Relaxed structures from a DFT study of F on O's site in amorphous In-Zn oxide (In:Zn = 1:1)

They can include metastable forms and reference structures, such as a clean host or a free molecule. Learned potentials proposed many of the starting structures, and made any amorphous part.

A periodic cell (FIn36O89Zn36, charge +1), relaxed in r2SCAN:
162
Lattice="12.7925 0 0 0 12.7925 0 0 0 12.7925" pbc="T T T"
Zn 9.089 9.706 0.114
O 2.908 3.98 0.328
O 8.481 5.926 0.444
In 12.532 0.95 0.622
O 1.783 1.374 0.641
Zn 4.797 3.387 0.678
O 11.344 6.427 0.677
In 6.606 6.837 0.701
O 11.884 3.102 0.844
O 7.362 8.892 0.835
O 8.612 2.667 0.864
In 0.109 8.033 0.856
In 5.72 12.596 0.931
O 3.731 11.995 1.032
O 10.554 0.678 1.22
O 1.376 6.477 1.177
O 1.333 10.05 1.174
O 7.704 0.032 1.34
Zn 12.478 4.97 1.406
In 3.401 9.854 1.872
O 9.482 10.161 1.936
Zn 9.683 6.165 1.999
Zn 7.371 1.89 2.211
In 10.309 2.684 2.22
Zn 2.312 3.558 2.198
In 2.498 0.247 2.348
O 5.856 3.148 2.399
O 0.463 12.582 2.406
In 9.508 12.167 2.499
O 12.196 8.713 2.611
O 5.982 6.793 2.662
O 0.763 4.502 2.902
In 7.569 9.451 2.877
O 5.405 9.928 2.935
O 10.179 4.629 3.029
Zn 2.129 6.383 3.031
O 8.927 7.608 3.025
In 0.276 10.541 3.034
O 3.112 8.112 3.059
Zn 10.414 8.862 3.088
O 5.723 0.248 3.208
O 2.885 2.024 3.285
O 3.483 4.851 3.349
O 8.843 1.331 3.411
In 5.586 5.01 3.54
O 2.898 11.377 3.678
O 11.246 11.67 3.805
In 4.839 1.988 4
O 11.575 2.127 3.953
Zn 12.447 0.436 4.096
O 8.319 11.252 4.067
In 4.899 8.165 4.178
Zn 4.839 11.416 4.153
Zn 0.044 3.589 4.412
Zn 7.199 12.716 4.545
O 7.048 8.597 4.838
Zn 10.074 4.919 4.917
O 0.808 9.752 4.931
Zn 9.85 1.755 4.973
Zn 8.788 7.645 4.999
O 10.241 9.114 5.047
O 5.618 3.593 5.118
O 1.64 6.338 5.135
O 4.901 6.332 5.274
In 3.13 4.843 5.442
In 10.029 11.176 5.449
O 0.924 0.101 5.618
O 4.09 0.792 5.567
O 1.615 3.344 5.667
O 3.736 9.395 5.72
Zn 2.324 1.527 5.759
O 9.129 3.353 5.806
In 2.274 11.17 5.766
O 5.936 11.407 5.774
O 11.782 4.368 5.915
Zn 11.975 9.138 5.911
O 7.272 1.044 6.125
O 9.565 6.352 6.054
In 1.921 8.174 6.058
O 10.329 0.447 6.326
Zn 0.226 5.751 6.438
In 7.04 9.812 6.521
In 7.116 3.159 6.566
O 12.464 7.562 6.943
Zn 12.245 0.143 7.028
O 11.62 10.863 6.964
In 5.389 0.177 7.126
O 8.622 11.014 7.052
In 5.436 6.243 7.29
In 10.588 3.248 7.369
O 3.808 4.715 7.412
O 1.756 9.871 7.49
Zn 0.946 3.16 7.572
O 7.122 4.982 7.577
O 3.175 7.426 7.641
In 8.592 0.295 7.651
O 5.995 8.441 7.708
O 3.732 11.699 7.717
O 2.402 1.81 7.805
In 10.572 6.941 7.78
In 3.898 9.453 7.93
O 5.725 2.23 7.984
O 12.17 2.059 8.07
O 0.955 5.035 8.249
O 9.595 8.671 8.283
Zn 0.253 10.503 8.426
Zn 10.191 10.525 8.356
O 8.881 2.387 8.46
O 10.406 4.943 8.54
In 3.895 2.972 8.607
O 0.574 12.435 8.671
O 6.792 12.633 8.836
In 2.611 0.075 9.071
In 2.816 5.95 9.065
In 8.372 4.769 9.27
O 5.09 6.255 9.391
O 9.661 12.285 9.378
Zn 12.413 5.268 9.657
In 6.247 7.957 9.832
O 11.69 10.302 9.769
O 4.386 9.298 9.942
In 12.627 1.035 10.022
O 4.255 1.188 10.034
In 6.296 1.66 10.023
O 11.383 6.837 10.019
Zn 9.502 1.522 10.076
Zn 8.979 8.534 10.059
O 8.156 6.69 10.177
O 3.464 4.183 10.251
O 6.86 3.704 10.457
Zn 11.725 8.599 10.503
O 7.422 9.594 10.486
O 1.696 1.69 10.591
In 7.715 11.669 10.562
Zn 5.274 4.965 10.838
O 2.427 6.778 10.975
O 2.589 11.8 11.025
O 7.928 1.028 11.142
O 11.053 1.699 11.127
Zn 10.918 11.558 11.071
O 0.196 4.35 11.223
O 9.629 4.367 11.211
Zn 4.21 10.81 11.182
Zn 1.906 3.466 11.341
Zn 3.695 8.062 11.463
In 9.984 6.416 11.724
O 10.08 8.538 11.724
Zn 11.322 3.523 11.797
O 5.632 7.576 11.825
F 0.426 8.974 11.771
O 12.578 12.285 11.835
O 5.948 11.488 11.877
In 3.203 0.871 11.982
O 9.275 11.472 12.028
Zn 1.222 11.01 12.259
In 7.845 4.037 12.376
Zn 6.072 9.543 12.39
Zn 2.336 5.722 12.524
O 5.878 4.86 12.724
O 4.016 9.48 12.714
Zn 8.973 0.696 12.769
O 5.023 1.588 12.764

A periodic cell (FIn36O89Zn36, charge +1), relaxed in HSE06:
162
Lattice="12.7925 0 0 0 12.7925 0 0 0 12.7925" pbc="T T T"
O 4.986 1.555 0.014
Zn 9.048 9.692 0.099
O 2.897 3.97 0.315
O 8.467 5.924 0.451
In 12.511 0.925 0.625
O 1.766 1.263 0.586
Zn 4.784 3.389 0.666
O 11.344 6.419 0.717
In 6.583 6.808 0.675
O 7.33 8.862 0.826
O 8.591 2.66 0.872
O 11.864 3.049 0.868
In 0.08 8.007 0.894
In 5.708 12.576 0.933
O 3.751 11.944 1.091
O 10.533 0.638 1.203
O 1.494 6.625 1.177
O 1.341 10.105 1.202
O 7.678 0.021 1.353
Zn 12.231 4.909 1.639
In 3.387 9.843 1.868
O 9.423 10.175 1.924
Zn 9.632 6.179 2.012
Zn 7.344 1.885 2.211
In 10.281 2.629 2.217
Zn 2.302 3.596 2.183
In 2.491 0.242 2.332
O 5.837 3.161 2.39
O 0.456 12.602 2.426
In 9.49 12.165 2.509
O 5.975 6.769 2.638
O 12.158 8.775 2.582
O 0.763 4.533 2.922
In 7.555 9.453 2.857
O 5.414 9.928 2.924
O 10.322 4.64 2.97
Zn 2.177 6.41 3
O 8.916 7.635 3.016
In 0.268 10.564 3.029
O 3.126 8.158 3.12
Zn 10.388 8.913 3.089
O 5.731 0.276 3.221
O 2.895 2.029 3.223
O 8.857 1.351 3.397
O 3.48 4.861 3.368
In 5.577 5.008 3.534
O 2.898 11.424 3.719
O 11.233 11.669 3.796
In 4.82 2.007 3.983
O 11.572 2.14 3.957
Zn 12.433 0.441 4.106
O 8.325 11.259 4.075
Zn 4.837 11.421 4.13
In 4.933 8.171 4.165
Zn 0.061 3.587 4.444
Zn 7.189 12.711 4.556
O 7.048 8.621 4.833
Zn 10.136 4.894 4.904
O 0.815 9.744 4.909
Zn 9.852 1.743 4.987
Zn 8.792 7.669 4.984
O 10.254 9.126 5.047
O 5.674 3.587 5.078
O 1.642 6.357 5.156
O 4.911 6.348 5.254
In 3.115 4.869 5.439
In 10.033 11.169 5.451
O 0.922 0.107 5.63
O 4.113 0.874 5.593
O 1.633 3.353 5.682
O 3.767 9.425 5.715
Zn 2.324 1.525 5.8
O 9.159 3.354 5.803
In 2.251 11.174 5.756
O 5.93 11.426 5.766
Zn 11.992 9.119 5.915
O 11.811 4.373 5.971
O 9.587 6.355 5.984
In 1.996 8.199 5.988
O 7.301 1.039 6.133
O 10.332 0.41 6.31
In 7.14 3.155 6.533
Zn 0.248 5.781 6.484
In 7.017 9.833 6.508
Zn 12.24 0.148 7.036
O 12.42 7.553 6.98
O 11.626 10.85 6.96
O 8.623 10.986 7.048
In 5.401 0.188 7.113
In 5.45 6.269 7.254
In 10.57 3.277 7.416
O 3.835 4.723 7.376
O 7.091 4.979 7.531
O 1.767 9.87 7.453
Zn 0.932 3.178 7.584
O 3.207 7.437 7.6
In 8.61 0.271 7.652
In 10.545 6.905 7.748
O 5.996 8.465 7.703
O 3.746 11.718 7.725
O 2.406 1.836 7.828
In 3.892 9.467 7.918
O 5.752 2.235 7.964
O 12.16 2.069 8.067
O 1.005 5.049 8.297
O 9.63 8.626 8.329
Zn 10.201 10.488 8.346
O 8.904 2.311 8.439
Zn 0.262 10.506 8.41
O 10.214 4.979 8.493
In 3.931 2.98 8.56
O 0.602 12.437 8.667
O 6.799 12.623 8.824
In 2.899 5.96 9.03
In 2.636 0.097 9.069
In 8.284 4.836 9.251
O 5.118 6.249 9.357
O 9.666 12.258 9.379
In 6.189 7.98 9.838
O 11.707 10.279 9.761
Zn 12.747 5.485 9.853
O 4.339 9.266 9.928
In 12.649 1.01 10.016
O 4.29 1.198 10.028
In 6.333 1.662 9.971
Zn 9.53 1.508 10.085
O 11.421 6.79 10.078
Zn 8.929 8.493 10.07
O 3.526 4.169 10.207
O 8.083 6.688 10.22
O 6.905 3.693 10.442
Zn 11.695 8.586 10.507
O 7.39 9.589 10.466
O 1.714 1.665 10.57
In 7.685 11.654 10.558
Zn 5.297 4.961 10.832
O 2.357 6.735 10.903
Zn 10.89 11.534 11.04
O 2.593 11.8 11.023
O 7.93 1.012 11.123
O 11.117 1.785 11.069
Zn 4.183 10.763 11.182
Zn 2.036 3.394 11.332
O 9.693 4.383 11.267
O 0.384 4.463 11.406
Zn 3.625 7.997 11.485
In 9.996 6.404 11.749
O 10.051 8.507 11.723
Zn 11.426 3.573 11.81
O 5.577 7.541 11.822
F 0.364 8.965 11.833
O 12.54 12.289 11.818
O 5.925 11.457 11.886
In 3.226 0.837 11.965
O 9.244 11.448 12.004
Zn 1.202 11.04 12.277
In 7.89 4.035 12.363
Zn 6.017 9.51 12.412
Zn 1.989 5.636 12.45
O 5.919 4.824 12.701
O 3.971 9.44 12.711
Zn 8.931 0.662 12.773

A periodic cell (FIn36O89Zn36, charge -1), relaxed in r2SCAN:
162
Lattice="12.7925 0 0 0 12.7925 0 0 0 12.7925" pbc="T T T"
O 5.032 1.606 0.005
Zn 9.06 9.689 0.136
O 2.875 3.99 0.326
O 8.395 5.902 0.438
In 12.759 8.041 0.542
In 12.537 0.907 0.612
O 1.787 1.354 0.655
Zn 4.764 3.405 0.702
O 11.182 6.219 0.694
In 6.553 6.841 0.689
O 8.604 2.649 0.866
O 11.898 3.054 0.854
O 7.32 8.889 0.853
In 5.739 12.594 0.925
O 1.403 10.151 1.085
O 3.794 11.969 1.105
O 10.556 0.644 1.227
O 1.237 6.475 1.206
O 7.713 0.019 1.352
Zn 12.477 4.971 1.425
In 3.412 9.86 1.825
Zn 9.63 6.086 1.995
O 9.474 10.12 1.957
Zn 7.376 1.88 2.232
In 10.319 2.655 2.224
Zn 2.289 3.546 2.2
In 2.495 0.217 2.345
O 5.856 3.155 2.401
O 0.459 12.56 2.415
O 12.232 8.64 2.461
In 9.509 12.132 2.506
O 5.971 6.798 2.666
O 0.734 4.448 2.924
In 7.581 9.406 2.901
In 0.265 10.468 2.913
Zn 2.062 6.435 3.004
O 8.944 7.571 3.034
O 3.125 8.116 3.011
Zn 10.477 8.778 3.04
O 5.418 9.914 2.961
O 10.049 4.552 3.084
O 5.76 0.261 3.239
O 2.894 2.009 3.274
O 3.459 4.866 3.335
O 8.847 1.307 3.428
In 5.566 5.017 3.537
O 2.927 11.41 3.731
O 11.246 11.635 3.79
In 4.84 1.989 4.003
O 11.58 2.082 3.96
Zn 12.448 0.381 4.109
O 8.325 11.228 4.082
In 4.877 8.174 4.184
Zn 4.857 11.409 4.164
Zn 0.041 3.535 4.435
Zn 7.22 12.697 4.564
O 7.071 8.564 4.862
O 0.79 9.725 4.864
Zn 9.867 1.738 4.984
Zn 10.061 4.891 4.954
Zn 8.84 7.634 5.012
O 10.28 9.093 5.005
O 5.643 3.599 5.106
O 1.607 6.339 5.122
O 4.876 6.333 5.27
In 3.094 4.851 5.422
In 10.045 11.149 5.45
O 0.913 0.092 5.648
O 4.116 0.843 5.605
O 1.615 3.324 5.688
O 3.703 9.364 5.72
In 2.208 11.134 5.741
Zn 2.324 1.502 5.788
O 5.947 11.37 5.797
O 9.145 3.319 5.851
O 11.786 4.325 5.934
Zn 11.994 9.161 5.925
O 7.29 1.026 6.139
O 9.617 6.346 6.082
In 1.877 8.163 6.083
O 10.351 0.429 6.335
Zn 0.191 5.74 6.445
In 7.123 3.146 6.558
In 7.083 9.772 6.552
O 12.472 7.561 6.937
O 11.613 10.834 6.985
Zn 12.257 0.022 7.085
In 5.409 0.157 7.13
O 8.633 11.025 7.051
In 5.431 6.232 7.279
In 10.605 3.23 7.415
O 3.789 4.717 7.389
O 1.721 9.887 7.47
Zn 0.934 3.155 7.601
O 7.123 4.974 7.563
In 8.625 0.288 7.661
O 3.136 7.429 7.656
O 5.973 8.416 7.69
O 2.393 1.806 7.823
In 10.577 6.985 7.836
O 3.753 11.702 7.75
In 3.871 9.459 7.926
O 5.738 2.238 7.965
O 12.179 2.02 8.099
O 9.417 8.655 8.163
O 0.925 5.035 8.269
Zn 10.209 10.453 8.352
O 8.886 2.378 8.494
In 3.905 2.981 8.589
O 10.422 4.946 8.562
O 0.58 12.359 8.741
Zn 0.369 10.37 8.752
O 6.808 12.642 8.84
In 2.624 0.086 9.083
In 2.794 5.952 9.07
In 8.372 4.763 9.267
O 5.08 6.254 9.371
O 9.68 12.286 9.392
Zn 12.371 5.356 9.684
In 6.275 7.945 9.81
O 11.547 10.108 9.819
O 4.429 9.319 9.916
In 12.624 1.003 10.05
O 4.274 1.279 10.025
In 6.325 1.677 9.997
O 11.363 6.962 9.99
Zn 9.044 8.553 10.02
Zn 9.526 1.507 10.106
O 8.15 6.689 10.135
O 3.447 4.194 10.23
O 6.841 3.717 10.453
O 7.431 9.596 10.454
F 1.31 9.671 10.526
O 1.672 1.747 10.595
In 7.738 11.666 10.56
Zn 5.244 4.987 10.841
O 2.446 6.755 10.995
Zn 11.966 8.584 10.958
O 2.711 11.947 11.042
O 11.071 1.735 11.148
Zn 4.239 10.837 11.148
Zn 10.919 11.461 11.074
O 7.932 1.033 11.152
O 0.17 4.431 11.246
O 9.598 4.353 11.207
Zn 1.87 3.536 11.309
Zn 3.654 8.117 11.404
In 9.934 6.409 11.721
O 9.946 8.504 11.731
Zn 11.317 3.557 11.832
O 5.618 7.563 11.789
O 12.576 12.27 11.788
O 5.98 11.503 11.865
In 3.213 0.987 11.972
O 9.276 11.466 12.049
Zn 1.27 10.946 12.079
Zn 6.091 9.538 12.342
In 7.813 4.019 12.382
Zn 2.247 5.761 12.579
O 5.832 4.852 12.719
O 4.055 9.5 12.672
Zn 8.98 0.681 12.777

A periodic cell (FIn36O89Zn36, charge -1), relaxed in HSE06:
162
Lattice="12.7925 0 0 0 12.7925 0 0 0 12.7925" pbc="T T T"
O 4.996 1.59 0.035
Zn 9.035 9.69 0.13
O 2.873 3.987 0.327
O 8.385 5.902 0.438
In 12.722 8.007 0.537
In 12.53 0.888 0.636
O 1.781 1.282 0.633
Zn 4.771 3.408 0.7
O 11.172 6.203 0.709
In 6.546 6.832 0.679
O 8.597 2.652 0.858
O 11.884 3.024 0.857
O 7.297 8.877 0.857
In 5.737 12.595 0.908
O 1.439 10.211 1.115
O 10.546 0.629 1.226
O 1.223 6.475 1.224
O 3.841 11.922 1.187
O 7.694 0.025 1.357
Zn 12.464 4.948 1.442
In 3.43 9.842 1.806
Zn 9.611 6.072 2.008
O 9.431 10.139 1.952
Zn 7.369 1.889 2.232
In 10.308 2.642 2.223
Zn 2.296 3.556 2.219
In 2.499 0.199 2.334
O 5.847 3.169 2.401
O 12.212 8.679 2.425
O 0.463 12.564 2.436
In 9.495 12.138 2.513
O 5.96 6.773 2.649
O 0.729 4.433 2.934
In 7.573 9.398 2.897
In 0.268 10.473 2.901
Zn 2.068 6.45 3.009
O 8.948 7.583 3.025
O 3.148 8.119 2.993
Zn 10.464 8.819 3.031
O 5.42 9.894 2.977
O 10.047 4.534 3.087
O 2.923 1.995 3.232
O 5.769 0.287 3.255
O 8.855 1.318 3.415
O 3.459 4.871 3.365
In 5.562 5.016 3.544
O 2.925 11.45 3.781
O 11.232 11.628 3.783
In 4.84 2.002 4.003
O 11.575 2.077 3.958
Zn 12.435 0.371 4.12
O 8.326 11.234 4.085
Zn 4.857 11.42 4.133
In 4.873 8.171 4.185
Zn 0.037 3.522 4.449
Zn 7.212 12.694 4.571
O 0.784 9.706 4.846
O 7.074 8.569 4.857
Zn 9.866 1.729 4.985
Zn 10.067 4.871 4.968
Zn 8.856 7.647 5
O 10.285 9.105 4.996
O 5.697 3.598 5.083
O 1.611 6.354 5.138
O 4.884 6.343 5.275
In 3.08 4.867 5.432
In 10.04 11.146 5.447
O 4.138 0.919 5.64
O 0.908 0.088 5.663
O 1.628 3.326 5.694
O 3.687 9.345 5.724
In 2.168 11.114 5.721
Zn 2.323 1.492 5.819
O 5.926 11.377 5.791
O 9.156 3.304 5.868
Zn 11.99 9.16 5.925
O 11.793 4.314 5.962
O 7.298 1.019 6.148
O 9.632 6.355 6.064
In 1.869 8.165 6.108
O 10.343 0.406 6.326
Zn 0.192 5.742 6.457
In 7.055 9.786 6.525
In 7.137 3.135 6.551
O 12.461 7.558 6.942
O 11.609 10.835 6.979
O 8.62 11.001 7.034
Zn 12.253 0.016 7.098
In 5.413 0.16 7.125
In 5.462 6.224 7.265
In 10.593 3.228 7.439
O 3.805 4.727 7.375
O 1.721 9.911 7.457
In 8.624 0.261 7.649
Zn 0.923 3.16 7.601
O 7.127 4.961 7.554
O 3.1 7.454 7.685
O 5.974 8.422 7.676
O 2.395 1.821 7.846
In 10.57 6.969 7.83
O 3.783 11.712 7.787
In 3.867 9.469 7.914
O 5.748 2.248 7.956
O 12.171 2.026 8.104
O 9.452 8.641 8.185
O 0.941 5.043 8.286
Zn 10.221 10.439 8.35
O 8.893 2.329 8.477
O 10.362 4.949 8.545
In 3.921 2.987 8.567
Zn 0.391 10.39 8.781
O 0.6 12.378 8.757
O 6.808 12.641 8.829
In 2.646 0.1 9.085
In 2.823 5.953 9.063
In 8.356 4.792 9.268
O 5.093 6.26 9.343
O 9.657 12.253 9.381
Zn 12.436 5.405 9.725
In 6.258 7.957 9.798
O 11.561 10.111 9.831
O 4.429 9.322 9.897
O 4.297 1.308 10.02
In 6.351 1.684 9.956
O 11.346 6.944 9.994
Zn 9.022 8.527 10.026
In 12.647 1.013 10.058
Zn 9.524 1.465 10.091
O 8.112 6.692 10.133
O 3.469 4.195 10.2
O 6.869 3.713 10.443
O 7.418 9.596 10.443
F 1.349 9.705 10.536
O 1.683 1.766 10.59
In 7.724 11.659 10.55
Zn 5.264 4.991 10.82
O 2.467 6.726 10.991
Zn 11.942 8.577 10.96
O 2.733 11.979 11.047
O 7.92 1.019 11.138
O 11.077 1.742 11.105
Zn 4.24 10.838 11.139
Zn 10.913 11.462 11.076
O 9.604 4.376 11.219
Zn 1.888 3.555 11.289
O 0.184 4.441 11.274
Zn 3.653 8.119 11.376
In 9.937 6.407 11.742
O 9.924 8.486 11.739
Zn 11.322 3.544 11.828
O 5.615 7.549 11.779
O 12.567 12.285 11.795
In 3.212 1.021 11.948
O 5.982 11.495 11.865
O 9.258 11.461 12.033
Zn 1.278 10.972 12.095
Zn 6.082 9.524 12.333
In 7.826 4.026 12.375
Zn 2.227 5.767 12.595
O 5.849 4.84 12.698
O 4.05 9.494 12.654
Zn 8.956 0.67 12.78
